Relaxed point defects in BeZnP4 (Pbca)

Each is one defect in a periodic cell, named by the atoms that it adds and removes. Nearby atoms may have rearranged, and its site needn't be the most stable one. Unless it was free, the lattice is the bulk crystal's, which may come from another functional.

One P vacancy (Be16P63Zn16, charge -3), loosely relaxed in r2SCAN:
95
Lattice="0 6.9779 -7.3241 0 -6.9779 -7.3241 -16.7487 0 0" pbc="T T T"
P -11.536 -0.285 -13.783
P -6.496 0.07 -13.771
P -1.892 -0.064 -13.654
P -8.855 -1.677 -11.953
P -10.302 -0.017 -11.967
Be -16.03 -1.748 -11.868
P -14.845 0.129 -11.934
Zn -5.091 0.648 -11.9
P -16.242 1.827 -11.87
Be -9.094 1.767 -11.934
P -3.042 -0.502 -11.826
P -6.497 -3.547 -10.117
P -11.428 -3.082 -10.132
Be -7.707 -1.713 -10.11
Zn -11.633 -0.699 -10.097
P -6.482 0.06 -10.065
P -13.655 0.453 -10.085
P -7.907 1.739 -10.096
Be -0.634 1.72 -10.058
P -6.503 3.434 -10.111
P -11.485 3.94 -10.098
P -1.859 -3.48 -10.034
P -0.369 -1.857 -9.972
P -1.793 -0.13 -10.032
Zn -13.562 2.839 -10.015
P -1.888 3.503 -10.034
Zn -13.574 -4.11 -9.808
P -16.42 -5.373 -8.281
Be -9.043 -5.205 -8.273
Zn -5.108 -4.156 -8.258
P -10.252 -3.424 -8.312
P -8.843 -1.759 -8.278
P -14.787 -0.002 -8.254
P -5.291 0.431 -8.25
Be -9.066 1.784 -8.264
Zn -5.115 2.822 -8.255
P -10.307 3.567 -8.286
P -8.875 5.228 -8.26
P -3.033 -3.077 -8.222
Zn -3.201 -0.695 -8.221
P -10.238 -0.047 -8.249
P -16.236 1.663 -8.221
P -3.06 3.917 -8.219
Be -16.084 5.205 -8.219
Be -15.73 -1.98 -8.052
P -14.872 3.395 -8.146
P -13.952 -3.476 -7.567
Zn -13.695 -5.785 -6.606
Zn -11.9 -2.775 -6.637
P -6.513 0.062 -6.456
Be -0.623 -5.292 -6.406
P -7.898 -5.202 -6.428
P -6.471 -3.536 -6.399
P -1.833 -3.489 -6.417
Be -7.721 -1.759 -6.432
P -0.399 -1.812 -6.351
P -11.442 -0.406 -6.447
P -1.827 -0.119 -6.375
Zn -13.502 0.692 -6.378
Be -0.632 1.696 -6.388
P -7.894 1.777 -6.439
P -6.47 3.446 -6.4
P -1.861 3.514 -6.412
Zn -11.684 4.253 -6.425
Be -7.699 5.238 -6.439
P -0.477 5.234 -6.371
P -13.69 3.059 -6.306
P -5.3 -3.94 -4.588
P -10.37 -3.421 -4.646
Zn -3.215 -2.885 -4.597
P -8.917 -1.743 -4.623
P -3.086 -0.524 -4.614
P -10.289 -0.033 -4.631
Zn -5.11 0.636 -4.616
Be -9.054 1.745 -4.617
P -5.294 3.033 -4.589
P -10.229 3.583 -4.617
P -14.809 -3.521 -4.503
Be -16.044 -1.812 -4.478
P -14.876 0.051 -4.531
P -16.264 1.769 -4.544
P -14.833 3.442 -4.464
Zn -3.213 4.114 -4.543
Be -7.742 -1.736 -2.785
Zn -11.671 -0.65 -2.769
P -1.929 -0.08 -2.78
P -6.483 0.041 -2.754
P -7.893 1.722 -2.778
P -0.502 -1.771 -2.716
P -13.718 0.457 -2.708
Be -0.719 1.675 -2.743
P -14.946 0.024 -0.952
Zn -3.219 -0.663 -0.889
P -10.263 -0.03 -0.924
P -5.304 0.432 -0.931

One P vacancy (Be16P63Zn16, charge -2, atomic moments summing to 0.4 μB), loosely relaxed in r2SCAN:
95
Lattice="0 6.9779 -7.3241 0 -6.9779 -7.3241 -16.7487 0 0" pbc="T T T"
P -6.505 0.06 -13.759
P -11.423 -0.421 -13.736
P -1.885 -0.024 -13.712
Zn -13.58 0.41 -13.733
Be -16.081 -1.751 -11.894
P -8.859 -1.724 -11.898
P -3.068 -0.434 -11.906
P -10.274 -0.049 -11.911
P -14.916 0.09 -11.853
Zn -5.126 0.664 -11.906
Be -9.059 1.732 -11.901
P -16.213 1.864 -11.918
P -6.501 -3.548 -10.085
P -11.46 -3.063 -10.07
P -0.472 -1.762 -10.06
Be -7.716 -1.733 -10.059
Zn -11.649 -0.682 -10.062
P -1.864 -0.049 -10.105
P -13.674 0.476 -10.073
P -7.904 1.714 -10.071
Be -0.643 1.768 -10.106
Zn -13.576 2.884 -10.12
P -6.506 3.427 -10.093
P -1.888 3.542 -10.058
P -11.457 3.915 -10.089
Zn -13.577 -4.098 -10.029
P -1.89 -3.435 -10.043
P -6.478 0.047 -10.042
Be -16.012 -1.787 -8.265
P -14.849 0.049 -8.277
P -16.261 1.732 -8.258
P -10.281 3.536 -8.275
Be -16.079 5.249 -8.262
P -16.229 -5.183 -8.239
Be -9.063 -5.218 -8.243
Zn -5.114 -4.149 -8.231
P -10.321 -3.462 -8.233
P -3.057 -3.038 -8.227
P -8.887 -1.791 -8.235
Zn -3.22 -0.654 -8.243
P -10.262 -0.074 -8.215
P -5.301 0.436 -8.23
Be -9.065 1.746 -8.24
Zn -5.121 2.824 -8.241
P -14.873 3.442 -8.239
P -3.064 3.936 -8.244
P -8.858 5.202 -8.239
P -14.773 -3.545 -8.137
P -7.906 -5.208 -6.409
Be -0.618 -5.232 -6.41
P -6.487 -3.537 -6.381
P -1.836 -3.418 -6.432
Zn -11.762 -2.894 -6.384
Be -7.732 -1.767 -6.404
P -0.431 -1.72 -6.412
P -11.482 -0.495 -6.41
P -1.865 -0.05 -6.39
P -6.514 0.053 -6.433
Zn -13.517 0.677 -6.411
Be -0.65 1.741 -6.411
P -7.902 1.766 -6.409
P -13.703 3.06 -6.42
P -6.478 3.436 -6.378
P -1.865 3.558 -6.436
Zn -11.638 4.147 -6.411
Be -7.706 5.219 -6.406
P -0.478 5.272 -6.416
P -14.712 -3.524 -4.713
P -5.3 -3.926 -4.575
P -10.277 -3.451 -4.593
Zn -3.227 -2.817 -4.595
Be -15.999 -1.818 -4.568
P -8.876 -1.731 -4.571
P -3.06 -0.434 -4.586
P -10.28 -0.057 -4.599
P -14.877 0.066 -4.551
Zn -5.126 0.656 -4.582
Be -9.056 1.72 -4.576
P -16.259 1.79 -4.569
P -5.299 3.046 -4.566
P -14.841 3.462 -4.59
Zn -3.231 4.16 -4.576
P -10.255 3.546 -4.549
P -0.47 -1.764 -2.771
Zn -11.645 -0.683 -2.753
P -1.863 -0.05 -2.775
P -13.67 0.477 -2.764
Be -7.715 -1.728 -2.747
P -6.477 0.042 -2.718
P -7.9 1.717 -2.745
Be -0.648 1.766 -2.724
P -14.886 0.072 -0.978
Zn -3.224 -0.654 -0.923
P -10.245 -0.065 -0.906
P -5.294 0.445 -0.907

One interstitial Be atom (Be17P64Zn16, charge +2), loosely relaxed in r2SCAN:
97
Lattice="0 6.9779 -7.3241 0 -6.9779 -7.3241 -16.7487 0 0" pbc="T T T"
P -6.511 0.059 -13.764
P -11.427 -0.452 -13.749
P -1.932 -0.074 -13.71
Zn -13.472 0.621 -13.745
Be -16.091 -1.762 -11.917
P -8.857 -1.717 -11.912
P -3.089 -0.448 -11.889
P -14.868 0.043 -11.904
P -10.271 -0.043 -11.935
Zn -5.152 0.662 -11.913
P -16.264 1.749 -11.897
Be -9.041 1.73 -11.917
Zn -13.433 -4.194 -10.189
P -6.507 -3.545 -10.1
P -1.908 -3.445 -10.067
P -11.439 -3.031 -10.089
P -0.49 -1.778 -10.086
Be -7.711 -1.732 -10.079
Zn -11.604 -0.655 -10.083
P -1.881 -0.065 -10.094
P -6.485 0.043 -10.058
P -13.687 0.434 -10.092
P -7.897 1.718 -10.084
Be -0.708 1.759 -10.06
P -6.511 3.43 -10.104
P -11.43 3.945 -10.087
Zn -13.437 2.791 -9.984
P -1.92 3.534 -10.047
P -16.265 -5.287 -8.252
Be -9.041 -5.221 -8.252
P -10.272 -3.446 -8.283
P -3.076 -3.061 -8.263
Be -16.098 -1.699 -8.259
Zn -3.284 -0.676 -8.255
P -14.849 0.055 -8.268
Be -9.043 1.76 -8.254
Zn -5.151 2.819 -8.254
P -10.275 3.533 -8.271
Be -16.093 5.241 -8.254
P -8.86 5.206 -8.251
Zn -5.154 -4.161 -8.249
P -14.856 -3.551 -8.237
P -8.861 -1.769 -8.248
P -10.246 -0.054 -8.232
P -5.322 0.442 -8.244
P -16.28 1.715 -8.247
P -14.892 3.427 -8.218
P -3.089 3.928 -8.237
Be -0.738 -5.305 -6.404
P -7.895 -5.204 -6.423
P -13.614 -3.967 -6.425
Be -16.139 -3.608 -6.438
P -6.482 -3.529 -6.396
P -1.885 -3.398 -6.435
Zn -11.564 -2.789 -6.423
Be -7.713 -1.755 -6.416
P -0.529 -1.646 -6.429
P -11.439 -0.429 -6.425
P -1.97 0.016 -6.378
P -6.515 0.06 -6.44
Zn -13.483 0.675 -6.416
P -7.897 1.775 -6.421
Be -0.683 1.755 -6.411
P -13.675 3.049 -6.428
P -6.481 3.447 -6.398
P -1.886 3.557 -6.439
Zn -11.608 4.151 -6.417
Be -7.71 5.221 -6.419
P -0.488 5.255 -6.42
P -5.319 -3.941 -4.586
P -14.824 -3.535 -4.607
P -10.243 -3.432 -4.569
Be -16.095 -1.734 -4.586
P -8.864 -1.713 -4.586
P -3.094 -0.436 -4.569
P -10.275 -0.035 -4.61
P -14.88 0.064 -4.573
Zn -5.164 0.67 -4.588
Be -9.04 1.735 -4.588
P -16.275 1.768 -4.584
P -5.321 3.044 -4.584
P -14.861 3.444 -4.629
P -10.243 3.55 -4.566
Zn -3.277 4.15 -4.595
Zn -3.293 -2.816 -4.545
P -0.495 -1.778 -2.759
Be -7.712 -1.732 -2.756
Zn -11.601 -0.656 -2.753
P -1.882 -0.066 -2.771
P -13.682 0.429 -2.76
P -7.894 1.72 -2.756
Be -0.702 1.756 -2.768
P -6.485 0.042 -2.732
Zn -3.285 -0.676 -0.934
P -10.242 -0.058 -0.906
P -14.841 0.027 -0.945
P -5.321 0.445 -0.92

One interstitial Be atom (Be17P64Zn16, charge -2), loosely relaxed in r2SCAN:
97
Lattice="0 6.9779 -7.3241 0 -6.9779 -7.3241 -16.7487 0 0" pbc="T T T"
P -11.389 -0.411 -13.804
P -6.5 0.086 -13.771
P -1.915 -0.008 -13.724
Zn -13.377 0.751 -13.691
Be -15.594 0.216 -12.895
P -16.431 1.906 -11.987
Be -15.996 -1.812 -11.89
P -8.853 -1.699 -11.913
P -3.072 -0.427 -11.916
P -10.258 -0.024 -11.946
Zn -5.116 0.685 -11.915
Be -9.044 1.755 -11.923
P -14.058 -0.698 -11.814
Zn -13.489 -4.268 -10.1
P -6.509 -3.528 -10.11
P -1.873 -3.412 -10.079
P -11.461 -3.011 -10.076
Be -7.704 -1.711 -10.081
P -0.454 -1.731 -10.089
P -1.86 -0.024 -10.121
P -6.479 0.072 -10.061
P -7.896 1.745 -10.089
Be -0.679 1.795 -10.117
Zn -13.554 2.829 -10.123
P -6.501 3.45 -10.111
P -11.46 3.947 -10.1
Zn -11.554 -0.615 -10.007
P -13.597 0.453 -10.026
P -1.92 3.565 -10.037
Be -9.032 -5.198 -8.263
Zn -5.125 -4.126 -8.27
P -10.271 -3.428 -8.278
P -3.109 -2.964 -8.316
Zn -3.246 -0.603 -8.289
P -14.843 0.054 -8.279
P -5.311 0.482 -8.252
P -16.275 1.726 -8.28
Zn -5.123 2.862 -8.258
P -10.288 3.551 -8.283
P -8.841 5.206 -8.265
P -16.339 -5.196 -8.224
P -14.871 -3.547 -8.243
P -8.823 -1.775 -8.236
Be -16.067 -1.724 -8.248
P -10.169 -0.043 -8.195
Be -9.029 1.793 -8.248
P -14.891 3.438 -8.238
P -3.075 3.958 -8.217
Be -16.122 5.223 -8.23
Be -0.805 -5.113 -6.458
P -1.977 -3.355 -6.483
P -7.884 -5.178 -6.426
P -13.696 -3.889 -6.404
P -6.455 -3.515 -6.391
Zn -11.631 -2.787 -6.426
Be -7.682 -1.745 -6.412
P -0.519 -1.705 -6.436
P -11.424 -0.405 -6.431
P -1.917 -0.02 -6.413
P -6.5 0.093 -6.444
Zn -13.517 0.677 -6.432
Be -0.684 1.745 -6.44
P -7.887 1.809 -6.417
P -13.699 3.05 -6.425
P -6.464 3.471 -6.389
P -1.905 3.543 -6.408
Zn -11.66 4.193 -6.414
Be -7.703 5.24 -6.422
P -0.437 5.326 -6.393
P -5.292 -3.912 -4.577
P -14.914 -3.514 -4.621
P -10.247 -3.406 -4.572
Zn -3.25 -2.78 -4.577
Be -16.086 -1.728 -4.611
P -8.849 -1.699 -4.597
P -3.071 -0.404 -4.581
P -14.846 0.029 -4.608
P -10.262 -0.029 -4.612
Zn -5.12 0.698 -4.592
P -16.271 1.691 -4.626
Be -9.057 1.76 -4.595
P -5.298 3.078 -4.574
P -14.885 3.366 -4.598
P -10.261 3.581 -4.562
Zn -3.239 4.171 -4.585
Be -7.7 -1.717 -2.766
P -0.481 -1.748 -2.758
Zn -11.665 -0.612 -2.781
P -1.875 -0.033 -2.77
P -13.728 0.392 -2.754
P -7.897 1.744 -2.769
Be -0.638 1.762 -2.777
P -6.478 0.071 -2.739
Zn -3.245 -0.653 -0.917
P -10.195 -0.044 -0.949
P -5.302 0.466 -0.929
P -15.139 0.048 -0.424

One interstitial Be atom (Be17P64Zn16, charge -4), loosely relaxed in r2SCAN:
97
Lattice="0 6.9779 -7.3241 0 -6.9779 -7.3241 -16.7487 0 0" pbc="T T T"
P -6.509 0.075 -13.771
Zn -13.551 0.601 -13.779
P -11.39 -0.449 -13.717
P -1.892 -0.025 -13.704
Be -12.429 1.917 -12.032
P -8.781 -1.82 -11.939
P -3.104 -0.404 -11.922
P -10.118 -0.135 -11.932
P -14.88 0.049 -11.925
Zn -5.141 0.688 -11.933
Be -9.028 1.692 -11.895
P -16.251 1.781 -11.896
Be -16.064 -1.759 -11.846
P -13.284 0.684 -10.578
Zn -13.523 -4.154 -10.096
P -6.479 -3.555 -10.086
P -11.423 -3.072 -10.085
Be -7.681 -1.742 -10.081
Zn -11.534 -0.697 -10.101
P -1.89 -0.037 -10.137
P -6.466 0.061 -10.064
P -7.887 1.732 -10.075
Be -0.655 1.744 -10.058
P -6.501 3.451 -10.097
P -11.469 3.947 -10.053
P -1.894 -3.425 -10.033
P -0.455 -1.775 -10.044
Zn -13.573 2.939 -9.956
P -1.882 3.531 -10.04
P -15.069 -3.5 -8.48
P -16.29 -5.261 -8.282
P -10.254 -3.441 -8.253
Zn -3.213 -0.644 -8.274
P -5.243 0.492 -8.286
Be -9.035 1.756 -8.25
Zn -5.086 2.844 -8.278
P -10.267 3.536 -8.276
P -8.83 5.202 -8.256
Be -9.031 -5.216 -8.243
Zn -5.103 -4.136 -8.218
P -3.076 -3.027 -8.229
P -8.821 -1.777 -8.247
Be -16.151 -1.715 -8.21
P -10.222 -0.07 -8.217
P -14.947 -0.018 -8.175
P -16.305 1.647 -8.202
P -14.965 3.408 -8.19
P -3.045 3.96 -8.224
Be -16.09 5.25 -8.227
P -6.452 0.057 -6.491
Zn -13.547 0.622 -6.459
P -7.894 -5.181 -6.413
Be -0.642 -5.232 -6.406
P -13.6 -4.008 -6.355
P -6.472 -3.512 -6.385
P -1.902 -3.46 -6.398
Zn -11.593 -2.781 -6.386
P -0.5 -1.751 -6.402
Be -7.666 -1.708 -6.414
P -11.43 -0.433 -6.399
P -1.912 -0.056 -6.385
Be -0.679 1.73 -6.399
P -7.856 1.765 -6.435
P -13.688 3.025 -6.444
P -6.434 3.432 -6.41
P -1.867 3.574 -6.405
Zn -11.619 4.14 -6.424
Be -7.669 5.194 -6.444
P -0.464 5.28 -6.376
P -10.685 -3.949 -4.555
P -5.309 -3.922 -4.57
P -14.82 -3.534 -4.617
Zn -3.247 -2.843 -4.56
Be -16.071 -1.76 -4.609
P -8.667 -1.55 -4.603
P -3.095 -0.463 -4.584
P -10.195 -0.035 -4.621
P -14.853 0.053 -4.578
Zn -5.145 0.646 -4.593
Be -9.019 1.72 -4.602
P -16.243 1.762 -4.585
P -5.285 3.043 -4.576
P -14.83 3.443 -4.617
P -10.227 3.504 -4.583
Zn -3.244 4.19 -4.561
P -0.477 -1.763 -2.756
Be -7.693 -1.699 -2.774
Zn -11.566 -0.653 -2.794
P -1.874 -0.056 -2.799
P -13.666 0.437 -2.766
P -7.87 1.71 -2.75
Be -0.664 1.769 -2.763
P -6.443 0.037 -2.696
P -14.853 0.035 -0.968
Zn -3.216 -0.639 -0.917
P -10.221 -0.068 -0.895
P -5.263 0.486 -0.887

One interstitial Be atom (Be17P64Zn16, charge -1, atomic moments summing to 0.4 μB), loosely relaxed in r2SCAN:
97
Lattice="0 6.9779 -7.3241 0 -6.9779 -7.3241 -16.7487 0 0" pbc="T T T"
P -11.407 -0.413 -13.791
P -6.502 0.085 -13.766
P -1.923 0.02 -13.727
Zn -13.473 0.672 -13.741
Be -15.706 0.168 -12.741
P -16.46 1.931 -11.975
P -8.86 -1.693 -11.91
P -3.071 -0.42 -11.918
P -10.272 -0.018 -11.941
Zn -5.123 0.685 -11.91
Be -9.047 1.757 -11.918
Be -16.006 -1.827 -11.844
P -14.077 -0.707 -11.824
Zn -13.508 -4.145 -10.096
P -6.506 -3.523 -10.111
P -1.894 -3.411 -10.082
P -11.453 -3.005 -10.067
Be -7.708 -1.71 -10.075
P -0.473 -1.737 -10.07
P -1.875 -0.028 -10.112
P -6.481 0.071 -10.053
P -7.896 1.745 -10.084
Be -0.705 1.794 -10.102
Zn -13.554 2.827 -10.116
P -6.502 3.451 -10.106
P -11.465 3.935 -10.086
Zn -11.541 -0.61 -9.996
P -13.583 0.455 -10.028
P -1.937 3.556 -10.03
P -16.289 -5.232 -8.273
Be -9.027 -5.196 -8.257
Zn -5.134 -4.125 -8.265
P -10.271 -3.431 -8.269
P -3.11 -2.975 -8.308
Zn -3.259 -0.614 -8.278
P -14.844 0.056 -8.289
P -16.28 1.724 -8.282
P -10.286 3.547 -8.273
P -8.843 5.206 -8.255
Be -16.071 5.273 -8.25
P -14.879 -3.541 -8.237
P -8.825 -1.776 -8.224
Be -16.078 -1.716 -8.242
P -10.172 -0.046 -8.18
P -5.314 0.48 -8.244
Be -9.026 1.79 -8.24
Zn -5.131 2.86 -8.249
P -14.896 3.436 -8.234
P -3.079 3.957 -8.207
Be -0.769 -5.137 -6.479
P -1.941 -3.369 -6.5
P -7.886 -5.178 -6.419
P -13.704 -3.937 -6.407
P -6.459 -3.514 -6.385
Zn -11.643 -2.812 -6.418
Be -7.687 -1.744 -6.398
P -0.51 -1.696 -6.429
P -11.437 -0.425 -6.426
P -1.92 -0.021 -6.411
P -6.504 0.09 -6.438
Zn -13.517 0.667 -6.425
Be -0.691 1.742 -6.449
P -7.888 1.806 -6.409
P -13.696 3.044 -6.431
P -6.467 3.47 -6.381
P -1.866 3.561 -6.438
Zn -11.65 4.188 -6.406
Be -7.702 5.241 -6.414
P -0.35 5.464 -6.373
P -5.295 -3.914 -4.576
P -14.903 -3.527 -4.622
P -10.255 -3.407 -4.564
Zn -3.241 -2.799 -4.591
Be -16.096 -1.751 -4.59
P -8.863 -1.698 -4.583
P -3.078 -0.417 -4.588
P -14.875 0.03 -4.568
P -10.281 -0.026 -4.606
Zn -5.124 0.697 -4.588
P -16.289 1.703 -4.621
Be -9.057 1.759 -4.587
P -5.289 3.078 -4.577
P -14.894 3.368 -4.618
P -10.26 3.581 -4.552
Zn -3.221 4.175 -4.618
Be -7.702 -1.716 -2.759
P -1.885 -0.045 -2.776
P -13.676 0.458 -2.764
P -7.891 1.745 -2.765
Be -0.675 1.766 -2.782
P -0.498 -1.762 -2.745
Zn -11.625 -0.654 -2.744
P -6.478 0.068 -2.732
Zn -3.253 -0.657 -0.916
P -10.199 -0.042 -0.924
P -14.866 0.07 -0.93
P -5.303 0.469 -0.922

One interstitial Zn atom (Be16P64Zn17, charge -2), loosely relaxed in r2SCAN:
97
Lattice="0 6.9779 -7.3241 0 -6.9779 -7.3241 -16.7487 0 0" pbc="T T T"
P -11.379 -0.416 -13.793
P -6.5 0.087 -13.766
P -1.919 -0.02 -13.731
Zn -13.389 0.71 -13.741
Zn -15.739 0.247 -12.935
Be -15.997 -1.837 -11.866
P -8.849 -1.698 -11.907
P -3.075 -0.434 -11.925
P -10.251 -0.022 -11.935
Zn -5.112 0.684 -11.914
Be -9.042 1.755 -11.919
P -16.517 2.119 -11.922
P -14.006 -0.723 -11.773
Zn -13.498 -4.178 -10.096
P -6.514 -3.531 -10.111
P -1.891 -3.41 -10.079
P -11.446 -3.003 -10.067
Be -7.704 -1.713 -10.075
P -0.458 -1.743 -10.08
P -1.855 -0.026 -10.129
P -6.479 0.069 -10.06
P -7.899 1.739 -10.087
Be -0.704 1.81 -10.063
Zn -13.552 2.834 -10.102
P -6.506 3.447 -10.112
P -11.455 3.935 -10.082
Zn -11.538 -0.609 -9.996
P -13.573 0.468 -10.005
P -1.956 3.553 -10.013
P -16.286 -5.222 -8.277
Be -9.029 -5.201 -8.26
Zn -5.133 -4.121 -8.268
P -10.267 -3.433 -8.266
P -3.118 -2.962 -8.315
Zn -3.244 -0.603 -8.296
P -14.846 0.055 -8.275
P -5.311 0.478 -8.251
P -16.28 1.727 -8.261
Zn -5.14 2.852 -8.259
P -10.275 3.546 -8.271
P -8.83 5.201 -8.258
P -14.875 -3.538 -8.248
P -8.82 -1.777 -8.225
Be -16.076 -1.721 -8.243
P -10.162 -0.046 -8.177
Be -9.022 1.787 -8.241
P -14.901 3.442 -8.233
P -3.116 3.959 -8.212
Be -16.095 5.26 -8.24
Be -0.76 -5.158 -6.477
P -1.952 -3.395 -6.507
P -7.889 -5.18 -6.423
P -13.701 -3.918 -6.403
P -6.458 -3.518 -6.385
Zn -11.64 -2.805 -6.42
Be -7.683 -1.747 -6.4
P -0.518 -1.717 -6.433
P -11.437 -0.418 -6.426
P -1.916 -0.038 -6.414
P -6.499 0.087 -6.441
Zn -13.52 0.679 -6.422
Be -0.71 1.732 -6.442
P -7.887 1.803 -6.409
P -13.699 3.054 -6.427
P -6.464 3.464 -6.38
P -1.945 3.503 -6.434
Zn -11.653 4.191 -6.408
Be -7.696 5.237 -6.414
P -0.407 5.354 -6.392
P -5.29 -3.915 -4.576
P -14.875 -3.456 -4.599
P -10.25 -3.409 -4.566
Zn -3.23 -2.808 -4.591
Be -16.099 -1.72 -4.594
P -8.859 -1.699 -4.585
P -3.075 -0.426 -4.584
P -14.884 0.047 -4.585
P -10.28 -0.031 -4.604
Zn -5.115 0.691 -4.589
P -16.296 1.712 -4.622
Be -9.062 1.756 -4.589
P -5.292 3.071 -4.57
P -14.888 3.364 -4.603
P -10.256 3.582 -4.559
Zn -3.231 4.161 -4.603
Be -7.698 -1.718 -2.762
Zn -11.646 -0.648 -2.75
P -1.887 -0.045 -2.768
P -13.699 0.448 -2.765
P -7.901 1.74 -2.767
Be -0.669 1.773 -2.783
P -0.498 -1.765 -2.744
P -6.479 0.069 -2.734
Zn -3.266 -0.661 -0.91
P -10.188 -0.051 -0.934
P -5.304 0.471 -0.924
P -14.904 0.06 -0.836

One interstitial Zn atom (Be16P64Zn17, charge -1, atomic moments summing to 0.4 μB), loosely relaxed in r2SCAN:
97
Lattice="0 6.9779 -7.3241 0 -6.9779 -7.3241 -16.7487 0 0" pbc="T T T"
P -11.38 -0.417 -13.798
P -6.501 0.086 -13.766
Zn -13.402 0.689 -13.752
P -1.914 -0.019 -13.727
Zn -15.748 0.266 -12.833
Be -16.012 -1.86 -11.869
P -8.853 -1.696 -11.909
P -3.071 -0.425 -11.917
P -10.259 -0.021 -11.941
Zn -5.121 0.685 -11.913
Be -9.042 1.755 -11.919
P -16.543 2.152 -11.926
P -14.008 -0.752 -11.785
Zn -13.496 -4.156 -10.087
P -6.512 -3.529 -10.112
P -1.893 -3.412 -10.08
P -11.443 -3.005 -10.067
Be -7.705 -1.712 -10.075
P -0.462 -1.744 -10.081
P -1.858 -0.028 -10.123
P -6.479 0.069 -10.057
P -7.895 1.742 -10.086
Be -0.711 1.807 -10.058
Zn -13.544 2.832 -10.105
P -6.502 3.449 -10.111
P -11.454 3.935 -10.082
Zn -11.538 -0.608 -9.999
P -13.584 0.461 -10.02
P -1.952 3.557 -10.013
P -16.281 -5.233 -8.27
Be -9.024 -5.2 -8.259
Zn -5.14 -4.12 -8.267
P -10.267 -3.435 -8.267
P -3.122 -2.962 -8.321
Zn -3.255 -0.604 -8.293
P -14.843 0.051 -8.281
P -16.277 1.721 -8.263
Zn -5.144 2.857 -8.251
P -10.276 3.544 -8.271
P -8.831 5.2 -8.26
P -14.875 -3.541 -8.236
P -8.823 -1.778 -8.225
Be -16.078 -1.72 -8.245
P -10.169 -0.047 -8.179
P -5.315 0.48 -8.248
Be -9.022 1.786 -8.242
P -14.892 3.432 -8.228
P -3.109 3.972 -8.21
Be -16.085 5.26 -8.245
Be -0.771 -5.142 -6.48
P -1.956 -3.382 -6.517
P -7.886 -5.179 -6.42
P -13.701 -3.929 -6.401
P -6.459 -3.515 -6.385
Zn -11.636 -2.811 -6.419
Be -7.686 -1.745 -6.4
P -0.516 -1.707 -6.436
P -11.434 -0.425 -6.425
P -1.921 -0.031 -6.414
P -6.501 0.088 -6.439
Zn -13.511 0.668 -6.426
Be -0.694 1.731 -6.44
P -7.889 1.801 -6.409
P -13.692 3.044 -6.426
P -6.47 3.467 -6.381
P -1.91 3.535 -6.437
Zn -11.644 4.186 -6.408
Be -7.699 5.239 -6.415
P -0.439 5.316 -6.399
P -5.292 -3.916 -4.577
P -14.867 -3.455 -4.604
P -10.251 -3.41 -4.564
Zn -3.235 -2.807 -4.593
Be -16.099 -1.721 -4.597
P -8.86 -1.7 -4.583
P -3.076 -0.424 -4.586
P -14.88 0.042 -4.579
P -10.281 -0.031 -4.604
Zn -5.12 0.693 -4.589
P -16.291 1.707 -4.615
Be -9.06 1.754 -4.589
P -5.296 3.073 -4.575
P -14.884 3.357 -4.607
P -10.256 3.579 -4.556
Zn -3.236 4.173 -4.601
Be -7.696 -1.718 -2.762
P -1.887 -0.046 -2.772
P -13.688 0.451 -2.767
P -7.896 1.741 -2.768
Be -0.676 1.767 -2.777
P -0.499 -1.762 -2.747
Zn -11.632 -0.655 -2.747
P -6.477 0.069 -2.734
Zn -3.265 -0.644 -0.917
P -10.186 -0.05 -0.934
P -14.868 0.06 -0.904
P -5.308 0.476 -0.923
